Relaxed structures from a DFT study of an O vacancy holding one H in amorphous In-Ga-Zn oxide (In:Ga:Zn = 1:2:1)

They can include metastable forms and reference structures, such as a clean host or a free molecule. Learned potentials proposed many of the starting structures, and made any amorphous part.

A periodic cell (Ga36HIn18O98Zn18, charge -1), relaxed in r2SCAN:
171
Lattice="13.0268 0 0 0 13.0268 0 0 0 13.0268" pbc="T T T"
O 12.815 3.852 0.13
Ga 3.378 8.06 0.068
O 8.538 12.957 0.096
Ga 1.286 2.69 0.196
O 3.279 12.587 0.167
Ga 10.417 8.087 0.339
O 6.997 2.508 0.489
O 8.104 5.392 0.476
O 4.768 9.141 0.503
Zn 2.351 10.973 0.621
Ga 8.639 1.622 0.657
Ga 11.918 10.338 0.75
O 12.356 8.467 0.805
O 10.127 9.918 0.752
Ga 11.298 3.153 0.958
Zn 8.751 11.283 1.037
Ga 1.398 5.88 1.133
O 0.219 11.611 1.099
O 2.252 4.254 1.182
O 4.276 2.356 1.348
Ga 0.034 0.46 1.372
O 7.271 9.936 1.474
O 1.569 1.504 1.576
O 2.91 6.977 1.559
O 11.613 1.596 1.871
O 9.653 7.35 1.936
Ga 9.115 5.564 1.969
O 10.613 4.5 2.106
In 3.396 0.392 2.152
Ga 3.703 3.951 2.241
Zn 5.6 8.984 2.25
O 5.47 4.526 2.325
Ga 8.317 8.609 2.45
O 8.478 1.761 2.504
In 6.318 2.275 2.495
O 0.282 6.173 2.523
O 6.838 7.477 2.454
O 2.73 11.358 2.597
O 5.531 0.267 2.727
O 9.609 11.967 2.714
Zn 12.6 8.111 2.765
O 11.864 10.061 2.875
Ga 6.402 5.864 3.175
Ga 2.678 7.791 3.202
In 0.676 11.004 3.243
O 1.27 8.928 3.376
O 0.2 0.05 3.481
O 4.189 8.752 3.46
Ga 9.164 0.46 3.611
O 8.133 5.198 3.568
In 11.803 5.264 3.653
Ga 10.308 10.586 3.736
Zn 12.007 1.595 3.76
O 8.996 9.349 3.935
O 3.146 3.928 4.074
O 3.175 0.824 4.229
O 12.482 3.407 4.286
Ga 5.998 12.562 4.33
O 6.016 2.65 4.541
In 3.448 10.352 4.497
O 12.037 7.18 4.571
O 7.725 0.154 4.726
O 5.543 6.272 4.71
O 5.497 10.855 4.716
O 10.542 0.853 4.761
O 2.435 6.834 4.778
Zn 1.332 3.803 4.871
Zn 4.158 2.285 4.988
Zn 3.814 5.458 5.099
O 1.66 11.161 5.195
In 1.442 0.275 5.267
Ga 8.587 4.643 5.335
O 10.919 11.1 5.419
O 10.41 5.086 5.474
Ga 0.713 7.112 5.468
Ga 7.103 1.66 5.737
O 8.553 2.862 5.669
O 5.592 0.356 5.987
O 1.136 2.228 5.987
O 0.55 5.3 6.005
Zn 11.737 3.533 6.114
Zn 10.809 6.99 6.086
Ga 11.127 12.957 6.274
Ga 6.117 6.482 6.441
O 3.731 9.25 6.409
O 0.474 8.556 6.549
In 5.997 9.961 6.557
O 12.909 12.644 6.624
O 7.576 5.406 6.736
O 9.54 8.213 6.86
In 0.4 10.628 6.879
O 4.055 2.41 6.985
O 4.432 5.774 6.994
In 9.897 10.234 7.005
O 11.229 1.778 7.132
O 7.814 10.855 7.077
Zn 3.279 7.405 7.19
O 6.293 8.061 7.334
O 2.675 0.232 7.443
Ga 4.482 0.578 7.383
Zn 9.353 2.315 7.375
Ga 2.176 2.143 7.489
O 7.69 1.204 7.562
O 10.008 12.309 7.675
Ga 0.838 5.064 7.93
Ga 8.175 12.474 7.886
O 2.268 3.907 8.04
O 12.31 3.963 7.979
O 1.63 6.742 8.075
O 11.421 6.795 8.141
O 4.958 10.981 8.136
Zn 4.316 4.167 8.206
Ga 3.418 9.931 8.163
O 11.848 9.939 8.167
Zn 13.003 8.081 8.44
O 1.825 10.719 8.461
Ga 12.361 2.146 8.589
Ga 9.855 7.758 8.617
O 9.3 3.71 8.674
H 5.162 0.52 8.822
Zn 10.81 5.028 8.792
O 6.023 3.416 8.929
O 1.094 1.773 9.046
In 7.516 4.897 8.953
O 3.726 8.29 9.025
Zn 5.676 7.958 9.276
O 8.907 6.486 9.478
In 1.932 12.626 9.54
O 9.723 9.365 9.59
O 7.508 12.356 9.619
Zn 6.06 11.045 9.709
In 6.51 1.574 9.754
O 6.144 6.219 9.95
O 3.536 4.96 9.952
O 0.767 5.063 10.041
O 12.944 12.358 10.006
O 11.437 1.895 10.14
Zn 2.053 3.57 10.144
In 2.249 6.795 10.141
In 11.564 10.74 10.071
O 0.552 8.047 10.339
O 6.622 9.226 10.434
In 9.689 2.919 10.724
O 10.795 4.708 10.716
O 8.263 1.427 10.844
Ga 8.441 9.265 10.904
Ga 4.835 5.59 11.04
O 10.495 12.335 11.049
Ga 12.023 0.45 11.149
O 7.983 4.302 11.096
O 4.97 1.361 11.338
O 5.152 11.482 11.35
Ga 8.65 12.606 11.263
Ga 3.855 12.795 11.445
In 9.195 6.022 11.57
In 12.507 5.391 11.66
O 3.774 7.001 11.668
O 8.14 10.83 11.847
O 2.539 2.767 11.865
O 12.256 10.001 11.874
O 8.849 8.016 12.162
Ga 0.396 8.519 12.155
O 5.255 4.29 12.293
Ga 4.313 2.647 12.478
O 10.986 6.534 12.547
O 0.997 6.603 12.516
In 6.218 10.174 12.535
O 12.96 1.079 12.578
Ga 7.069 4.12 12.699
O 2.007 9.274 12.816
O 9.898 2.716 12.883

A periodic cell (Ga36HIn18O98Zn18, charge -1), relaxed in HSE06:
171
Lattice="13.0268 0 0 0 13.0268 0 0 0 13.0268" pbc="T T T"
O 12.814 3.849 0.131
Ga 3.373 8.059 0.058
O 8.549 12.959 0.079
Ga 1.303 2.719 0.219
O 3.279 12.588 0.17
Ga 10.418 8.092 0.327
O 6.999 2.515 0.494
O 8.12 5.384 0.475
O 4.786 9.108 0.474
Zn 2.329 10.984 0.627
Ga 8.633 1.617 0.651
O 10.134 9.92 0.738
O 12.353 8.467 0.809
Ga 11.922 10.33 0.753
Ga 11.296 3.152 0.956
Zn 8.75 11.28 1.025
Ga 1.397 5.892 1.146
O 0.207 11.616 1.101
O 2.249 4.264 1.206
Ga 0.029 0.465 1.347
O 4.275 2.36 1.348
O 7.269 9.923 1.453
O 1.568 1.495 1.558
O 2.898 6.996 1.559
O 11.626 1.604 1.869
O 9.648 7.348 1.913
Ga 9.12 5.564 1.971
O 10.624 4.51 2.104
In 3.386 0.384 2.153
Zn 5.59 8.956 2.228
Ga 3.709 3.949 2.251
O 5.466 4.533 2.322
O 6.837 7.467 2.45
Ga 8.311 8.601 2.428
O 8.464 1.735 2.494
In 6.313 2.248 2.484
O 0.27 6.172 2.523
O 2.716 11.366 2.603
O 5.513 0.259 2.727
O 9.586 11.955 2.716
Zn 12.6 8.118 2.774
O 11.863 10.075 2.877
Ga 6.406 5.857 3.173
Ga 2.665 7.816 3.197
In 0.67 11.016 3.246
O 4.172 8.779 3.447
O 1.262 8.949 3.362
O 0.208 0.055 3.485
Ga 9.151 0.445 3.609
O 8.139 5.205 3.569
In 11.81 5.259 3.654
Ga 10.295 10.577 3.728
Zn 12.003 1.592 3.757
O 8.998 9.33 3.908
O 3.152 3.933 4.077
O 3.165 0.824 4.221
O 12.48 3.413 4.296
Ga 5.976 12.572 4.337
O 6.015 2.633 4.514
In 3.443 10.357 4.508
O 12.052 7.159 4.585
O 7.707 0.154 4.716
O 10.533 0.844 4.749
O 5.555 6.274 4.706
O 2.425 6.847 4.761
O 5.474 10.875 4.751
Zn 1.334 3.79 4.875
Zn 4.158 2.281 4.987
Zn 3.813 5.485 5.081
O 1.662 11.158 5.196
In 1.442 0.268 5.257
Ga 8.585 4.65 5.338
O 10.881 11.098 5.411
O 10.406 5.091 5.47
Ga 0.719 7.103 5.488
Ga 7.106 1.662 5.724
O 8.54 2.875 5.674
O 5.578 0.383 5.983
O 1.153 2.211 5.982
O 0.581 5.292 6.021
Zn 11.729 3.541 6.121
Zn 10.806 6.992 6.09
Ga 11.122 12.946 6.258
Ga 6.118 6.482 6.437
O 3.726 9.255 6.416
O 0.478 8.555 6.559
In 6.001 9.969 6.567
O 12.901 12.62 6.593
O 7.574 5.411 6.739
O 9.554 8.228 6.873
In 0.417 10.625 6.893
O 4.044 2.424 6.987
O 4.433 5.776 6.981
In 9.9 10.242 7.009
O 11.224 1.783 7.12
O 7.816 10.854 7.081
Zn 3.292 7.408 7.209
O 6.281 8.065 7.318
Ga 4.488 0.611 7.389
Zn 9.341 2.314 7.379
O 2.693 0.238 7.465
O 7.689 1.195 7.544
Ga 2.162 2.126 7.5
O 10.003 12.311 7.659
Ga 0.848 5.05 7.941
Ga 8.175 12.474 7.883
O 12.31 3.965 7.988
O 2.258 3.876 8.086
O 1.635 6.729 8.081
Zn 4.319 4.168 8.199
O 11.418 6.797 8.15
Ga 3.428 9.932 8.166
O 11.853 9.953 8.175
O 4.975 10.959 8.151
Zn 13.003 8.073 8.447
O 1.842 10.731 8.458
Ga 12.344 2.144 8.583
Ga 9.859 7.76 8.624
O 9.298 3.706 8.686
H 5.176 0.52 8.83
Zn 10.813 5.028 8.815
O 6.037 3.416 8.936
O 1.062 1.737 9.027
In 7.525 4.893 8.962
O 3.73 8.294 9.029
Zn 5.688 7.961 9.272
O 8.926 6.471 9.477
In 1.932 12.626 9.548
O 9.732 9.352 9.606
O 7.516 12.365 9.616
Zn 6.07 11.053 9.725
In 6.509 1.586 9.767
O 3.547 4.977 9.942
O 6.149 6.216 9.945
O 12.958 12.336 10.032
O 11.414 1.877 10.126
O 0.769 5.074 10.06
In 2.253 6.798 10.135
In 11.577 10.731 10.08
Zn 2.067 3.595 10.164
O 0.578 8.052 10.344
O 6.629 9.226 10.44
In 9.689 2.918 10.731
O 10.802 4.692 10.737
O 8.262 1.433 10.835
Ga 8.445 9.266 10.912
Ga 4.84 5.596 11.036
O 10.494 12.324 11.024
Ga 12.017 0.442 11.136
O 7.994 4.31 11.103
O 4.969 1.368 11.339
Ga 8.656 12.605 11.25
O 5.161 11.485 11.367
Ga 3.863 12.794 11.454
In 9.203 6.024 11.567
In 12.51 5.387 11.67
O 3.758 6.987 11.668
O 8.132 10.832 11.84
O 2.546 2.788 11.882
O 12.255 9.986 11.875
O 8.845 8.009 12.158
Ga 0.4 8.514 12.159
O 5.266 4.291 12.281
Ga 4.321 2.652 12.482
O 0.983 6.601 12.533
O 10.997 6.569 12.494
In 6.221 10.166 12.528
O 12.932 1.075 12.569
Ga 7.076 4.125 12.701
O 2.009 9.275 12.816
O 9.895 2.71 12.889

A periodic cell (Ga36In18O99Zn18), relaxed in r2SCAN:
171
Lattice="13.0268 0 0 0 13.0268 0 0 0 13.0268" pbc="T T T"
O 3.358 12.636 0.017
O 12.901 3.937 0.143
Ga 3.404 8.045 0.076
Ga 1.353 2.687 0.158
Ga 10.405 8.197 0.237
O 8.668 12.947 0.302
O 8.156 5.413 0.408
O 4.641 9.358 0.53
Zn 2.862 10.841 0.531
O 7.137 2.523 0.578
O 10.057 10.001 0.737
Ga 11.854 10.385 0.773
Ga 8.756 1.63 0.875
Ga 11.381 3.178 0.906
O 12.341 8.511 0.866
O 2.341 4.228 1.107
Ga 1.431 5.82 1.08
O 0.028 11.739 1.091
O 4.346 2.349 1.318
Zn 8.719 11.32 1.337
Ga 0.079 0.547 1.422
O 7.267 9.941 1.422
O 2.969 6.903 1.516
O 1.676 1.519 1.58
O 9.662 7.377 1.802
O 11.67 1.674 1.908
Ga 9.147 5.6 1.915
O 10.655 4.547 2.018
In 3.467 0.381 2.061
Ga 3.753 3.936 2.221
Zn 5.567 9.031 2.25
O 5.522 4.501 2.329
O 6.806 7.501 2.35
Ga 8.326 8.578 2.395
In 6.307 2.241 2.522
O 0.391 6.148 2.516
O 2.76 11.376 2.476
O 8.445 1.692 2.692
O 5.567 0.257 2.771
Zn 12.664 8.146 2.767
O 11.862 10.087 2.928
O 9.464 11.877 3.024
Ga 6.42 5.897 3.122
In 0.685 11.073 3.072
Ga 2.667 7.671 3.161
O 1.382 8.968 3.309
O 0.307 0.133 3.503
O 8.18 5.302 3.523
O 4.194 8.626 3.452
In 11.84 5.275 3.582
Zn 12.001 1.599 3.818
Ga 9.043 0.4 3.877
O 9.025 9.208 3.918
Ga 10.329 10.477 3.898
O 3.163 3.874 4.032
O 3.484 0.56 4.329
O 12.459 3.427 4.33
In 3.248 10.179 4.414
O 12.105 7.184 4.475
Ga 5.306 12.761 4.544
O 5.876 2.615 4.576
O 5.569 6.254 4.673
O 5.208 10.903 4.668
O 10.591 0.76 4.777
Zn 1.323 3.805 4.825
O 2.405 6.75 4.758
Zn 3.854 5.404 5.039
O 7.647 0.275 5.085
O 1.493 11.089 5.093
Zn 4.024 2.288 5.194
In 1.529 0.179 5.299
Ga 8.679 4.822 5.305
O 10.475 5.268 5.448
O 8.697 3.029 5.546
Ga 0.71 7.017 5.502
O 10.987 10.913 5.593
Ga 7.157 2.015 5.704
O 1.478 2.189 5.836
O 0.544 5.224 6.045
Zn 10.875 7.242 5.992
Zn 11.723 3.766 6.146
O 3.58 9.105 6.343
Ga 6.117 6.472 6.41
In 5.772 9.926 6.44
O 5.57 13.008 6.382
Ga 11.069 13.024 6.387
O 0.218 8.44 6.526
In 0.01 10.511 6.585
O 7.604 5.447 6.725
O 12.868 12.636 6.744
O 9.558 8.317 6.846
O 4.45 5.702 6.939
O 11.233 1.854 7.097
O 4.153 2.417 7.124
O 7.532 10.831 7.101
Ga 7.497 12.7 7.081
O 2.726 0.111 7.187
Zn 3.297 7.274 7.159
In 9.655 10.386 7.224
Zn 9.368 2.349 7.341
O 6.186 8.066 7.284
O 9.562 12.507 7.394
O 7.58 1.553 7.484
Ga 2.339 2.089 7.475
Ga 4.473 12.811 7.919
O 12.288 4.02 8.04
Ga 0.856 5.047 7.997
O 1.619 6.74 8.041
Ga 3.164 9.775 8.07
O 4.674 10.861 8.102
O 2.232 3.829 8.172
Zn 4.34 4.123 8.18
O 11.448 6.828 8.192
O 11.724 10.057 8.215
O 1.547 10.534 8.218
Ga 12.341 2.201 8.55
Zn 13.016 8.1 8.483
Ga 9.888 7.782 8.569
O 9.333 3.704 8.697
O 1.018 1.597 8.786
In 7.566 4.925 8.949
Zn 10.791 5.086 8.878
In 1.524 12.542 8.871
O 6.242 12.808 8.852
O 3.68 8.241 9.003
O 6.02 3.544 9.065
Zn 5.647 7.959 9.234
O 8.989 6.467 9.452
O 9.629 9.418 9.47
In 6.579 1.671 9.648
Zn 5.995 11.037 9.656
O 3.47 12.936 9.668
O 3.617 5.084 9.912
O 6.264 6.298 9.995
O 11.507 1.86 10.139
O 0.823 5.112 10.069
In 2.299 6.864 10.14
In 11.654 10.729 10.143
Zn 2.203 3.702 10.196
O 0.62 8.125 10.347
O 0.089 12.254 10.273
O 6.571 9.263 10.373
O 8.376 1.171 10.642
In 9.708 2.837 10.722
O 10.795 4.649 10.805
Ga 8.398 9.315 10.796
Ga 4.93 5.632 11.03
O 8.036 4.217 11.088
Ga 12.185 0.5 11.21
O 10.693 12.352 11.221
O 5.186 1.46 11.38
O 5.213 11.428 11.371
Ga 4.157 12.905 11.399
In 9.19 6.059 11.546
O 8.076 11.009 11.512
Ga 8.911 12.65 11.527
In 12.516 5.438 11.634
O 3.872 7.046 11.671
O 2.621 2.755 11.819
O 12.147 9.886 11.918
O 8.77 8.107 12.105
Ga 0.401 8.515 12.201
O 5.322 4.332 12.305
O 11.029 6.772 12.284
Ga 4.384 2.7 12.462
O 1.012 6.629 12.512
In 6.29 10.164 12.525
O 0.02 1.246 12.625
Ga 7.133 4.085 12.695
O 2.033 9.256 12.819
O 9.959 2.618 12.899

A periodic cell (Ga36HIn18O98Zn18, charge +1), relaxed in r2SCAN:
171
Lattice="13.0268 0 0 0 13.0268 0 0 0 13.0268" pbc="T T T"
Ga 3.342 8.241 0.049
O 8.492 12.911 0.097
O 12.832 3.824 0.155
Ga 1.375 2.824 0.282
Ga 10.382 8.082 0.355
O 6.987 2.499 0.541
O 8.127 5.373 0.504
O 4.84 9.09 0.602
Ga 8.612 1.568 0.682
O 10.172 9.932 0.671
O 12.36 8.447 0.786
Ga 11.959 10.318 0.77
Ga 11.289 3.1 0.921
O 0.287 11.64 0.9
Zn 8.809 11.282 1.079
Ga 1.458 5.948 1.154
Ga 0.028 0.467 1.254
O 1.698 1.338 1.329
O 2.277 4.288 1.262
O 4.268 2.36 1.417
O 2.909 7.098 1.538
O 7.371 9.924 1.617
O 11.681 1.599 1.882
O 10.645 4.501 2.039
Ga 9.131 5.551 1.995
O 9.708 7.337 1.974
Ga 3.759 3.989 2.3
O 5.515 4.553 2.334
In 3.39 0.523 2.426
Zn 5.652 8.949 2.355
O 8.516 1.715 2.531
O 0.311 6.202 2.519
In 6.386 2.326 2.564
O 6.933 7.5 2.612
Ga 8.416 8.613 2.591
O 2.979 11.535 2.711
O 9.684 11.954 2.744
Zn 12.692 8.136 2.771
O 12.021 10.151 2.771
O 5.519 0.363 2.863
In 0.928 11.068 2.995
Ga 6.451 5.858 3.234
Ga 2.747 7.843 3.225
O 1.36 9.007 3.29
O 0.325 0.071 3.406
O 8.169 5.159 3.584
In 11.827 5.248 3.598
O 4.256 8.775 3.588
Ga 9.205 0.433 3.657
Ga 10.514 10.622 3.72
Zn 12.068 1.569 3.757
O 9.229 9.36 4.021
O 3.177 3.955 4.098
O 12.529 3.401 4.258
O 3.119 1.025 4.393
In 3.482 10.424 4.534
Ga 6.005 12.637 4.46
O 6.116 2.761 4.587
O 12.074 7.156 4.561
O 5.557 6.27 4.744
O 7.764 0.158 4.787
O 10.653 0.729 4.757
O 2.445 6.849 4.774
Zn 1.374 3.736 4.869
O 5.503 10.94 4.852
Zn 4.281 2.37 5.079
Zn 3.82 5.48 5.12
O 1.628 11.17 5.146
In 1.421 0.261 5.301
Ga 8.634 4.629 5.352
O 10.457 5.076 5.439
O 11.214 10.987 5.431
Ga 0.72 7.006 5.474
O 8.655 2.847 5.668
Ga 7.18 1.702 5.765
O 1.081 2.212 6.046
O 5.574 0.551 6.055
Zn 11.809 3.583 6.107
O 0.604 5.22 6.055
Zn 10.821 6.954 6.074
Ga 11.217 12.993 6.356
Ga 6.14 6.433 6.473
O 0.528 8.464 6.539
O 3.798 9.274 6.453
In 6.011 9.844 6.541
In 0.195 10.496 6.613
O 7.614 5.387 6.746
In 9.869 10.165 6.818
O 12.995 12.618 6.811
O 9.509 8.154 6.851
O 4.024 2.609 7.012
O 4.43 5.787 7.017
O 7.791 10.809 7.017
O 11.244 1.778 7.108
Zn 3.254 7.359 7.199
Zn 9.397 2.334 7.405
O 6.301 8.009 7.397
Ga 2.167 2.177 7.514
O 2.865 0.327 7.569
Ga 4.678 0.952 7.645
O 7.795 1.167 7.563
O 10.031 12.197 7.578
Ga 8.217 12.416 7.845
O 12.265 3.98 8.017
Ga 0.814 5.053 8.013
O 1.637 6.716 8.116
O 11.418 6.752 8.121
O 11.777 9.845 8.115
O 2.215 3.861 8.235
Ga 3.262 9.83 8.163
H 4.75 11.807 8.176
Zn 4.309 4.242 8.281
O 1.69 10.655 8.273
Zn 12.978 8.058 8.425
O 4.916 10.867 8.37
Ga 12.285 2.19 8.606
Ga 9.877 7.735 8.608
O 9.283 3.702 8.71
O 6.025 3.468 8.915
Zn 10.772 5.03 8.875
O 0.969 1.651 8.964
In 7.514 4.905 8.993
In 1.471 12.603 9.014
O 3.693 8.28 9.052
Zn 5.637 7.901 9.316
O 8.938 6.463 9.499
In 6.44 1.504 9.56
O 7.591 12.195 9.57
O 9.743 9.259 9.694
Zn 6.222 10.931 9.91
O 3.56 5.061 10.003
In 11.437 10.626 10.036
O 11.289 1.789 10.071
O 0.739 5.072 10.079
O 6.178 6.228 10.053
In 2.229 6.834 10.195
O 12.862 12.182 10.159
Zn 2.116 3.688 10.25
O 0.466 8.003 10.326
O 6.607 9.124 10.5
In 9.585 2.857 10.734
O 8.118 1.371 10.799
O 10.761 4.618 10.8
Ga 8.434 9.165 10.961
O 10.389 12.24 11.006
O 2.448 12.282 10.975
Ga 11.857 0.386 11.132
O 7.965 4.286 11.131
Ga 4.837 5.664 11.14
Ga 8.572 12.569 11.254
Ga 4.103 12.763 11.39
O 4.922 1.337 11.463
In 9.178 6.004 11.594
O 5.286 11.456 11.56
In 12.478 5.351 11.681
O 3.766 7.081 11.711
O 2.567 2.838 11.907
O 12.449 10.106 11.857
O 8.118 10.762 11.857
Zn 1.195 11.155 12.005
Ga 0.351 8.387 12.157
O 11.019 6.704 12.345
O 8.724 7.964 12.289
O 5.251 4.309 12.351
O 12.792 1.037 12.516
O 1.002 6.544 12.511
Ga 4.318 2.692 12.555
O 1.947 9.32 12.561
Ga 7.072 4.109 12.737
In 6.343 10.025 12.691
O 9.876 2.627 12.879

A periodic cell (Ga36HIn18O98Zn18, charge +1), relaxed in HSE06:
171
Lattice="13.0268 0 0 0 13.0268 0 0 0 13.0268" pbc="T T T"
Ga 3.348 8.22 0.047
O 8.502 12.917 0.073
O 12.835 3.811 0.151
Ga 1.401 2.862 0.33
Ga 10.381 8.079 0.338
O 6.984 2.51 0.542
O 8.145 5.368 0.503
O 4.846 9.078 0.572
O 10.181 9.931 0.636
Ga 8.603 1.568 0.665
O 12.354 8.447 0.769
Ga 11.96 10.31 0.761
Ga 11.285 3.107 0.917
O 0.285 11.633 0.916
Zn 8.809 11.274 1.054
Ga 0.022 0.468 1.224
Ga 1.453 5.963 1.169
O 1.693 1.335 1.318
O 2.271 4.305 1.316
O 4.256 2.369 1.436
O 2.901 7.107 1.546
O 7.362 9.915 1.587
O 11.697 1.612 1.866
O 9.697 7.34 1.948
Ga 9.142 5.552 1.994
O 10.654 4.501 2.056
Ga 3.765 3.991 2.333
O 5.511 4.562 2.337
Zn 5.636 8.937 2.331
In 3.371 0.52 2.433
O 8.497 1.687 2.511
O 0.281 6.204 2.507
In 6.377 2.297 2.551
O 6.917 7.496 2.593
Ga 8.398 8.604 2.56
O 2.952 11.544 2.709
O 9.663 11.93 2.739
Zn 12.683 8.135 2.769
O 12.008 10.147 2.76
O 5.493 0.352 2.856
In 0.91 11.066 2.998
Ga 6.455 5.858 3.229
Ga 2.733 7.865 3.225
O 1.343 9.016 3.275
O 0.311 0.069 3.393
Ga 9.184 0.408 3.639
O 8.176 5.179 3.584
In 11.841 5.237 3.611
O 4.235 8.808 3.569
Zn 12.044 1.575 3.74
Ga 10.494 10.598 3.71
O 9.212 9.337 3.987
O 3.188 3.949 4.123
O 12.536 3.398 4.281
O 3.115 0.992 4.4
In 3.476 10.442 4.531
Ga 5.98 12.653 4.464
O 6.108 2.728 4.557
O 12.092 7.132 4.581
O 10.629 0.725 4.733
O 5.57 6.276 4.739
O 2.433 6.848 4.749
O 7.743 0.158 4.766
Zn 1.382 3.725 4.907
O 5.478 10.963 4.871
Zn 4.274 2.35 5.089
Zn 3.825 5.505 5.11
O 1.628 11.169 5.142
In 1.384 0.257 5.255
Ga 8.631 4.645 5.352
O 10.455 5.076 5.439
O 11.184 10.962 5.417
Ga 0.732 7.003 5.497
Ga 7.184 1.701 5.748
O 8.633 2.869 5.675
O 5.576 0.564 6.065
O 1.131 2.18 6.059
Zn 11.792 3.589 6.118
O 0.633 5.216 6.077
Zn 10.821 6.954 6.081
Ga 11.198 12.989 6.326
Ga 6.146 6.447 6.465
O 0.551 8.473 6.549
O 3.8 9.286 6.452
In 6.004 9.863 6.54
In 0.202 10.505 6.629
O 7.62 5.411 6.743
O 12.973 12.612 6.733
In 9.871 10.17 6.825
O 9.524 8.168 6.865
O 4.027 2.611 7.016
O 4.441 5.794 7.008
O 7.786 10.809 7.009
O 11.232 1.779 7.09
Zn 3.273 7.357 7.232
Zn 9.383 2.34 7.406
O 6.286 8.028 7.378
O 7.805 1.156 7.542
Ga 2.182 2.136 7.546
O 10.024 12.194 7.548
O 2.952 0.336 7.729
Ga 4.733 0.996 7.674
Ga 8.218 12.413 7.84
O 12.278 3.965 8.024
Ga 0.836 5.025 8.027
O 1.644 6.697 8.123
O 11.417 6.752 8.127
O 11.783 9.847 8.115
Ga 3.262 9.834 8.154
H 4.676 11.806 8.156
O 2.217 3.819 8.275
Zn 4.317 4.246 8.273
O 1.707 10.687 8.267
Zn 12.982 8.046 8.425
O 4.898 10.889 8.367
Ga 12.273 2.164 8.591
Ga 9.885 7.737 8.616
O 9.286 3.707 8.716
O 0.942 1.608 8.943
O 6.048 3.495 8.917
Zn 10.789 5.022 8.885
In 7.529 4.92 8.997
O 3.692 8.291 9.05
In 1.512 12.596 9.092
Zn 5.651 7.914 9.311
O 8.952 6.46 9.5
In 6.46 1.534 9.563
O 7.623 12.174 9.566
O 9.761 9.251 9.709
Zn 6.213 10.957 9.905
O 3.57 5.075 9.993
O 6.183 6.239 10.049
In 11.455 10.615 10.037
O 11.269 1.783 10.056
O 0.744 5.08 10.095
O 12.827 12.194 10.089
In 2.231 6.831 10.192
Zn 2.132 3.713 10.283
O 0.489 8.005 10.33
O 6.614 9.146 10.49
In 9.59 2.863 10.735
O 8.129 1.374 10.78
O 10.773 4.613 10.809
Ga 8.438 9.177 10.959
O 10.385 12.214 10.985
O 2.446 12.284 11.046
Ga 11.839 0.368 11.098
O 7.978 4.295 11.136
Ga 4.846 5.668 11.13
Ga 8.58 12.564 11.238
Ga 4.106 12.772 11.432
O 4.905 1.343 11.506
In 9.192 6.003 11.588
O 5.28 11.461 11.562
In 12.483 5.345 11.691
O 3.754 7.065 11.708
O 2.577 2.881 11.948
O 12.48 10.117 11.85
O 8.107 10.762 11.862
Zn 1.235 11.131 12.088
Ga 0.358 8.383 12.157
O 5.265 4.318 12.345
O 11.023 6.695 12.339
O 8.738 7.957 12.263
O 12.753 0.988 12.496
O 0.994 6.537 12.525
Ga 4.326 2.71 12.579
O 1.955 9.299 12.58
Ga 7.081 4.119 12.738
In 6.335 10.028 12.675
O 9.868 2.638 12.883
